Relaxed structures from a DFT study of gaseous Si(CF3)2; name: bis(trifluoromethyl)silicon

They can include metastable forms and fragments. An ion may have rearranged or come apart. Learned potentials proposed many of the starting structures.

The neutral form of Si(CF3)2 (2 C, 6 F and 1 Si atoms, singlet), relaxed in ωB97X-D3(BJ):
9
pbc="F F F"
Si -0.914 -1.066 0.005
F -0.08 -0.725 -2.612
C -0.028 -0.062 -1.436
F -0.799 1.056 -1.583
F 1.24 0.337 -1.27
F 1.173 -0.619 1.581
C -0.05 -0.03 1.437
F 0.148 1.284 1.26
F -0.69 -0.175 2.618

The cation of Si(CF3)2 (2 C, 6 F and 1 Si atoms, charge +1, doublet), relaxed in ωB97X-D3(BJ):
9
pbc="F F F"
Si -0.627 0.026 -0.329
F 0.019 -0.758 -2.856
C 0.448 -0.528 -1.67
F -2.118 0.214 -0.692
F 1.707 -0.722 -1.505
F 1.319 0.074 1.491
C 0.027 0.385 1.471
F -0.138 1.669 1.751
F -0.637 -0.36 2.34

The anion of Si(CF3)2 (2 C, 6 F and 1 Si atoms, charge -1, doublet), relaxed in ωB97X-D3(BJ):
9
pbc="F F F"
Si -1.073 -0.97 -0.004
F -0.461 -0.534 -2.676
C -0.007 -0.111 -1.446
F -0.061 1.257 -1.52
F 1.334 -0.398 -1.467
F 1.241 -0.181 1.518
C -0.116 0 1.445
F -0.277 1.361 1.478
F -0.58 -0.424 2.672
